Relaxed structures from a DFT study of MeOH adsorbed on bare monoclinic HfO2(-111)

They can include metastable forms and reference structures, such as a clean host or a free molecule. Learned potentials proposed many of the starting structures, and made any amorphous part.

A slab (CH4Hf36O73), relaxed in r2SCAN+rVV10 with the first 36 atoms held:
114
Lattice="11.8704 0 0 -4.9449 11.0328 0 0 0 26" pbc="T T F"
O 7.925 3.174 5
O 2.319 6.852 5
O -3.286 10.529 5
O 10.59 0.415 5.448
O 4.985 4.093 5.448
O -0.62 7.771 5.448
O 4.385 0.5 5.553
O -1.22 4.177 5.553
O 5.045 7.855 5.553
O 8.164 0.628 5.949
Hf 9.442 2.306 5.904
O 2.559 4.306 5.949
Hf 3.837 5.984 5.904
O -3.046 7.983 5.949
Hf -1.768 9.662 5.904
O 1.771 1.988 6.135
O 8.036 5.665 6.135
O 2.431 9.343 6.135
Hf 3.791 2.556 6.16
Hf -1.815 6.234 6.16
Hf 4.451 9.911 6.16
Hf 6.25 0.095 6.445
Hf 0.579 0.316 6.425
Hf 0.645 3.773 6.445
Hf 6.844 3.994 6.425
Hf 6.91 7.45 6.445
Hf 1.239 7.671 6.425
O 5.826 2.099 6.943
O 0.221 5.776 6.943
O 6.486 9.454 6.943
O -0.571 2.208 7.154
O 5.695 5.886 7.154
O 0.089 9.564 7.154
O 8.513 3.061 7.492
O 2.908 6.738 7.492
O -2.697 10.416 7.492
O 3.731 2.888 8.132
O -1.876 6.557 8.127
O 4.392 10.231 8.135
O 6.635 0.172 8.5
O 1.028 3.846 8.498
O 7.29 7.539 8.494
O 0.23 0.261 8.729
O 6.493 3.937 8.731
O 0.888 7.619 8.728
Hf 5.482 2.024 9.03
Hf -0.107 5.7 9.042
Hf 6.14 9.373 9.035
O 4.22 0.429 9.22
O 4.873 7.783 9.23
Hf -0.291 2.228 9.274
O -1.378 4.104 9.252
Hf 5.984 5.915 9.27
Hf 0.374 9.587 9.276
O 9.626 1.662 9.539
Hf 8.537 3.531 9.493
Hf 2.923 7.193 9.518
Hf -2.671 10.891 9.491
O 4.049 5.345 9.572
O -1.58 9.041 9.551
Hf 8.369 0.067 9.747
Hf -2.84 7.439 9.733
Hf 2.761 3.773 9.751
O 8.037 5.511 10.038
O 1.765 1.84 10.06
O 2.421 9.177 10.062
O 7.218 1.911 10.281
O 1.625 5.593 10.274
O -3.991 9.279 10.282
O 4.521 2.894 10.636
O -1.083 6.64 10.601
O 5.193 10.264 10.65
O -0.313 2.543 11.305
O 6.028 6.394 11.274
O 0.378 10.006 11.302
O 8.823 3.552 11.613
O -2.407 10.937 11.621
O 3.178 7.218 11.663
O 2.421 3.662 11.836
O -3.171 7.352 11.831
O 3.08 11.013 11.837
Hf 1.43 1.751 12.319
Hf 7.603 1.982 12.331
Hf -3.602 9.361 12.338
Hf 7.672 5.458 12.354
Hf 1.994 5.639 12.448
Hf 2.061 9.099 12.363
O -0.02 5.085 12.488
Hf 4.479 3.214 12.6
O 6.503 3.772 12.65
Hf -1.146 6.867 12.579
Hf 5.126 10.568 12.623
O 0.235 0.117 12.756
O 5.693 1.452 12.818
Hf -1.236 3.464 12.813
Hf 5.08 7.136 12.847
O 0.863 7.417 12.753
O 6.353 8.825 12.8
Hf -0.531 10.801 12.884
O 3.997 5.247 13.139
O 9.464 1.588 13.239
O -1.749 8.971 13.229
O 3.264 1.679 13.34
O -2.341 5.346 13.343
O 3.932 9.03 13.328
O 0.38 2.737 13.789
O 6.607 6.293 13.773
O 0.991 9.951 13.787
H 1.064 3.926 14.27
O 1.623 4.8 14.466
H 2.995 3.585 15.453
C 2.487 4.547 15.575
H 3.229 5.338 15.636
H 1.895 4.522 16.491

A slab (CH4Hf36O73), relaxed in r2SCAN+rVV10 with the first 36 atoms held:
114
Lattice="11.8704 0 0 -4.9449 11.0328 0 0 0 26" pbc="T T F"
O 7.925 3.174 5
O 2.319 6.852 5
O -3.286 10.529 5
O 10.59 0.415 5.448
O 4.985 4.093 5.448
O -0.62 7.771 5.448
O 4.385 0.5 5.553
O -1.22 4.177 5.553
O 5.045 7.855 5.553
O 8.164 0.628 5.949
Hf 9.442 2.306 5.904
O 2.559 4.306 5.949
Hf 3.837 5.984 5.904
O -3.046 7.983 5.949
Hf -1.768 9.662 5.904
O 1.771 1.988 6.135
O 8.036 5.665 6.135
O 2.431 9.343 6.135
Hf 3.791 2.556 6.16
Hf -1.815 6.234 6.16
Hf 4.451 9.911 6.16
Hf 6.25 0.095 6.445
Hf 0.579 0.316 6.425
Hf 0.645 3.773 6.445
Hf 6.844 3.994 6.425
Hf 6.91 7.45 6.445
Hf 1.239 7.671 6.425
O 5.826 2.099 6.943
O 0.221 5.776 6.943
O 6.486 9.454 6.943
O -0.571 2.208 7.154
O 5.695 5.886 7.154
O 0.089 9.564 7.154
O 8.513 3.061 7.492
O 2.908 6.738 7.492
O -2.697 10.416 7.492
O 3.725 2.91 8.142
O -1.871 6.564 8.13
O 4.41 10.269 8.123
O 6.635 0.181 8.493
O 1.05 3.856 8.509
O 7.294 7.531 8.492
O 0.248 0.286 8.746
O 6.49 3.948 8.728
O 0.881 7.606 8.746
Hf 5.471 2.034 9.04
Hf -0.108 5.688 9.037
Hf 6.148 9.381 9.025
O 4.21 0.421 9.172
O -1.394 4.109 9.169
O 4.87 7.797 9.182
Hf -0.272 2.261 9.28
Hf 5.971 5.922 9.277
Hf 0.372 9.594 9.263
Hf 8.539 3.548 9.493
Hf 2.929 7.213 9.496
Hf -2.664 10.9 9.502
O 9.663 1.679 9.598
O 4.036 5.358 9.575
O -1.571 9.014 9.569
Hf 8.373 0.088 9.715
Hf -2.844 7.426 9.728
Hf 2.815 3.752 9.819
O 2.429 9.203 10.014
O 1.777 1.863 10.127
O 7.997 5.518 10.062
O 7.234 1.926 10.258
O 1.608 5.575 10.313
O -4.005 9.262 10.267
O 4.515 2.842 10.646
O -1.132 6.52 10.645
O 5.179 10.237 10.637
O -0.219 2.823 11.283
O 5.953 6.417 11.293
O 0.41 10.083 11.265
O 8.854 3.568 11.601
O 3.223 7.271 11.599
O -2.369 10.851 11.574
O 8.04 0.017 11.803
O -3.211 7.367 11.831
O 2.602 3.796 12.031
Hf 7.64 2.005 12.3
Hf 7.604 5.465 12.344
Hf 2.08 9.157 12.309
Hf -3.608 9.37 12.307
Hf 1.411 1.81 12.372
Hf 1.914 5.776 12.382
O 0.8 7.52 12.495
O 0.231 0.16 12.573
O 6.505 3.742 12.584
Hf -1.207 6.907 12.605
Hf 5.127 10.641 12.593
Hf 4.538 2.984 12.769
O 5.75 1.363 12.859
Hf -1.204 3.506 12.867
O 0.048 5.205 12.912
Hf 5.051 7.298 12.874
O 6.364 8.902 12.897
Hf -0.555 10.716 12.877
O 9.492 1.619 13.211
O -1.762 8.933 13.244
O 3.246 1.468 13.319
O -2.4 5.366 13.322
O 3.93 9.128 13.303
O 3.489 6.037 13.748
O 0.315 2.624 13.776
O 6.492 6.274 13.764
O 0.991 9.879 13.771
H 3.832 5.247 14.281
O 4.455 3.863 14.565
H 6.163 4.534 15.512
C 5.327 3.849 15.68
H 5.71 2.838 15.855
H 4.784 4.163 16.575

A slab (CH4Hf36O73), relaxed in r2SCAN+rVV10 with the first 36 atoms held:
114
Lattice="11.8704 0 0 -4.9449 11.0328 0 0 0 26" pbc="T T F"
O 7.925 3.174 5
O 2.319 6.852 5
O -3.286 10.529 5
O 10.59 0.415 5.448
O 4.985 4.093 5.448
O -0.62 7.771 5.448
O 4.385 0.5 5.553
O -1.22 4.177 5.553
O 5.045 7.855 5.553
O 8.164 0.628 5.949
Hf 9.442 2.306 5.904
O 2.559 4.306 5.949
Hf 3.837 5.984 5.904
O -3.046 7.983 5.949
Hf -1.768 9.662 5.904
O 1.771 1.988 6.135
O 8.036 5.665 6.135
O 2.431 9.343 6.135
Hf 3.791 2.556 6.16
Hf -1.815 6.234 6.16
Hf 4.451 9.911 6.16
Hf 6.25 0.095 6.445
Hf 0.579 0.316 6.425
Hf 0.645 3.773 6.445
Hf 6.844 3.994 6.425
Hf 6.91 7.45 6.445
Hf 1.239 7.671 6.425
O 5.826 2.099 6.943
O 0.221 5.776 6.943
O 6.486 9.454 6.943
O -0.571 2.208 7.154
O 5.695 5.886 7.154
O 0.089 9.564 7.154
O 8.513 3.061 7.492
O 2.908 6.738 7.492
O -2.697 10.416 7.492
O 3.726 2.909 8.14
O -1.87 6.565 8.129
O 4.409 10.269 8.123
O 6.636 0.182 8.493
O 1.048 3.856 8.508
O 7.295 7.532 8.492
O 0.246 0.285 8.744
O 6.489 3.947 8.731
O 0.882 7.607 8.745
Hf 5.471 2.032 9.041
Hf -0.108 5.689 9.036
Hf 6.148 9.382 9.025
O 4.21 0.42 9.17
O -1.395 4.109 9.171
O 4.871 7.797 9.181
Hf -0.274 2.261 9.279
Hf 5.973 5.922 9.277
Hf 0.372 9.593 9.263
Hf 8.537 3.549 9.495
Hf 2.931 7.214 9.496
Hf -2.664 10.899 9.501
O 9.662 1.68 9.6
O 4.038 5.357 9.578
O -1.571 9.014 9.57
Hf 8.373 0.089 9.717
Hf -2.844 7.425 9.729
Hf 2.813 3.753 9.815
O 2.432 9.204 10.014
O 1.772 1.861 10.121
O 8 5.519 10.06
O 7.232 1.927 10.263
O 1.609 5.579 10.309
O -4.004 9.262 10.267
O 4.504 2.83 10.647
O -1.129 6.522 10.645
O 5.179 10.238 10.638
O -0.222 2.821 11.283
O 5.959 6.42 11.293
O 0.413 10.08 11.264
O 8.846 3.571 11.607
O 3.226 7.274 11.599
O -2.367 10.856 11.574
O 8.043 0.021 11.805
O -3.208 7.367 11.832
O 2.592 3.791 12.013
Hf 7.639 2.007 12.306
Hf 2.085 9.156 12.309
Hf -3.605 9.372 12.307
Hf 1.418 1.811 12.361
Hf 7.607 5.47 12.353
Hf 1.922 5.772 12.375
O 0.807 7.518 12.497
O 0.234 0.164 12.569
O 6.493 3.751 12.602
Hf -1.2 6.907 12.604
Hf 5.13 10.643 12.593
Hf 4.546 2.987 12.768
O 5.753 1.359 12.855
Hf -1.199 3.505 12.868
O 0.057 5.204 12.912
Hf 5.06 7.3 12.875
O 6.37 8.908 12.9
Hf -0.549 10.716 12.875
O 9.496 1.622 13.213
O -1.758 8.935 13.242
O 3.252 1.471 13.318
O -2.39 5.366 13.32
O 3.934 9.128 13.303
O 3.519 6.014 13.728
O 0.33 2.628 13.775
O 6.502 6.284 13.765
O 0.994 9.876 13.77
H 3.838 5.218 14.268
O 4.278 3.776 14.593
H 2.571 3.089 15.557
C 3.618 3.331 15.766
H 4.107 2.437 16.161
H 3.661 4.112 16.53

A slab (CH4Hf36O73), relaxed in r2SCAN+rVV10 with the first 36 atoms held:
114
Lattice="11.8704 0 0 -4.9449 11.0328 0 0 0 26" pbc="T T F"
O 7.925 3.174 5
O 2.319 6.852 5
O -3.286 10.529 5
O 10.59 0.415 5.448
O 4.985 4.093 5.448
O -0.62 7.771 5.448
O 4.385 0.5 5.553
O -1.22 4.177 5.553
O 5.045 7.855 5.553
O 8.164 0.628 5.949
Hf 9.442 2.306 5.904
O 2.559 4.306 5.949
Hf 3.837 5.984 5.904
O -3.046 7.983 5.949
Hf -1.768 9.662 5.904
O 1.771 1.988 6.135
O 8.036 5.665 6.135
O 2.431 9.343 6.135
Hf 3.791 2.556 6.16
Hf -1.815 6.234 6.16
Hf 4.451 9.911 6.16
Hf 6.25 0.095 6.445
Hf 0.579 0.316 6.425
Hf 0.645 3.773 6.445
Hf 6.844 3.994 6.425
Hf 6.91 7.45 6.445
Hf 1.239 7.671 6.425
O 5.826 2.099 6.943
O 0.221 5.776 6.943
O 6.486 9.454 6.943
O -0.571 2.208 7.154
O 5.695 5.886 7.154
O 0.089 9.564 7.154
O 8.513 3.061 7.492
O 2.908 6.738 7.492
O -2.697 10.416 7.492
O 3.731 2.887 8.134
O -1.877 6.554 8.126
O 4.392 10.231 8.136
O 6.635 0.173 8.501
O 1.029 3.845 8.498
O 7.289 7.539 8.493
O 0.23 0.261 8.729
O 6.492 3.936 8.732
O 0.888 7.618 8.726
Hf 5.482 2.025 9.033
Hf -0.108 5.699 9.04
Hf 6.14 9.373 9.035
O 4.222 0.429 9.226
O 4.873 7.783 9.231
Hf -0.29 2.227 9.273
O -1.377 4.104 9.257
Hf 5.984 5.914 9.271
Hf 0.374 9.587 9.276
O 9.626 1.661 9.537
Hf 8.537 3.53 9.494
Hf 2.924 7.195 9.514
O -1.581 9.041 9.544
Hf -2.671 10.889 9.491
O 4.048 5.345 9.573
Hf 8.369 0.066 9.748
Hf -2.841 7.44 9.731
Hf 2.763 3.769 9.754
O 8.039 5.51 10.037
O 1.767 1.839 10.062
O 2.421 9.178 10.058
O 7.219 1.91 10.282
O 1.626 5.592 10.272
O -3.992 9.277 10.282
O 4.519 2.895 10.641
O -1.078 6.653 10.596
O 5.193 10.264 10.65
O -0.314 2.53 11.305
O 6.029 6.391 11.275
O 0.374 9.988 11.306
O 8.824 3.553 11.614
O -2.408 10.929 11.62
O 3.168 7.224 11.66
O 2.413 3.659 11.847
O -3.171 7.349 11.828
O 3.078 11.008 11.839
Hf 1.431 1.744 12.321
Hf 7.604 1.98 12.334
Hf -3.604 9.356 12.34
Hf 7.672 5.455 12.354
Hf 1.996 5.641 12.43
Hf 2.06 9.096 12.368
O -0.03 5.087 12.462
Hf 4.476 3.212 12.61
Hf -1.149 6.867 12.574
Hf 5.126 10.563 12.625
O 6.505 3.768 12.655
O 0.236 0.112 12.762
O 5.695 1.445 12.815
Hf -1.228 3.461 12.809
O 0.869 7.402 12.793
O 6.351 8.821 12.797
Hf 5.079 7.127 12.852
Hf -0.533 10.798 12.886
O 4.003 5.246 13.114
O 9.466 1.584 13.238
O -1.752 8.966 13.233
O 3.266 1.667 13.333
O -2.339 5.349 13.349
O 3.931 9.025 13.331
O 0.392 2.745 13.785
O 6.611 6.292 13.773
O 0.989 9.947 13.792
H 1.165 3.908 14.284
O 1.669 4.806 14.486
H -0.11 5.618 15.228
C 0.946 5.494 15.506
H 1.39 6.478 15.65
H 0.998 4.928 16.437
